Relaxed structures: I41md TaAs(001) on Pm-3n V3Si(100)

2 cells of TaAs(001) on 1 of V3Si(100), with [110] along [010]; the film is strained by −3.9% and −3.9% in the plane and +3.6% along its normal. The learned potential PET-MAD placed the film on the substrate, for up to three pairs of terminations. DFT then relaxed up to 6 Å on each side of the interface, with the rest of the substrate held and the rest of the film rigid, and the same atoms of each slab alone.

The interface (8 As, 5 Si, 8 Ta and 15 V atoms), relaxed in r2SCAN+rVV10:
36
Lattice="4.6735 0 0 0 4.6735 0 0 0 35.84" pbc="T T F"
Si 2.333 2.335 6.944
V 1.043 4.669 6.963
V 3.626 4.669 6.965
V 4.672 2.336 7.926
V 2.332 1.154 9.214
V 2.335 3.516 9.211
Si 4.671 4.672 9.243
V 0.001 2.336 10.338
V 1.168 0 11.517
V 3.505 0 11.517
Si 2.337 2.337 11.517
V 4.673 2.337 12.687
Si 4.673 0 13.848
V 2.335 1.168 13.85
V 2.337 3.505 13.85
V 4.672 2.336 15.027
Si 2.335 2.336 16.103
V 1.131 0 16.192
V 3.54 0 16.193
V 4.672 2.336 17.348
Ta 4.671 0.001 18.848
Ta 2.335 2.338 18.761
As 2.334 0.001 19.86
As 4.671 2.338 19.905
Ta 3.502 1.161 21.868
Ta 1.166 3.514 21.868
As 1.165 1.176 22.924
As 3.503 3.5 22.924
Ta 2.334 0.001 24.919
Ta 4.671 2.338 24.919
As 4.671 0.001 25.968
As 2.334 2.338 25.968
Ta 1.167 1.17 27.976
Ta 3.504 3.507 27.976
As 3.501 1.17 29.035
As 1.164 3.507 29.035

The strained slab of I41md TaAs(001) alone (8 As and 8 Ta atoms), relaxed in r2SCAN+rVV10:
16
Lattice="4.6735 0 0 0 4.6735 0 0 0 23.04" pbc="T T F"
Ta 0.032 0.023 6.398
Ta 2.288 2.316 6.397
As 4.639 2.352 7.356
As 2.354 4.659 7.356
Ta 3.498 1.168 9.331
Ta 1.161 3.505 9.327
As 1.161 1.168 10.388
As 3.497 3.505 10.392
Ta 4.665 2.336 12.367
Ta 2.329 4.673 12.367
As 4.665 0 13.417
As 2.329 2.337 13.417
Ta 1.162 1.169 15.424
Ta 3.498 3.505 15.424
As 3.496 1.168 16.483
As 1.159 3.505 16.483

The interface (8 As, 5 Si, 8 Ta and 15 V atoms), relaxed in r2SCAN+rVV10:
36
Lattice="4.6735 0 0 0 4.6735 0 0 0 35.84" pbc="T T F"
V 4.671 2.335 6.701
Si 4.673 0.001 7.792
V 2.336 1.22 7.844
V 2.337 3.453 7.833
V 0.002 2.338 8.838
V 1.18 0.002 10.11
V 3.498 0.002 10.11
Si 2.338 2.34 10.138
V 0.002 2.337 11.275
Si 0.002 0.001 12.448
V 2.339 1.162 12.424
V 2.339 3.513 12.424
V 0.002 2.338 13.603
Si 2.339 2.337 14.715
V 1.172 0 14.786
V 3.506 0.001 14.787
V 0.003 2.338 16.059
V 2.34 1.145 16.942
V 2.339 3.53 16.943
Si 0.003 0.001 17.12
Ta 0.003 2.339 18.866
Ta 2.34 0.003 19.268
As 2.34 2.34 20.084
As 0.003 0.003 20.163
Ta 1.194 1.175 22.13
Ta 3.486 3.505 22.13
As 3.523 1.174 23.185
As 1.156 3.505 23.185
Ta 0.003 0.003 25.172
Ta 2.34 2.34 25.172
As 2.34 0.003 26.221
As 0.003 2.34 26.221
Ta 3.509 1.172 28.229
Ta 1.173 3.509 28.229
As 1.17 1.172 29.288
As 3.507 3.509 29.288
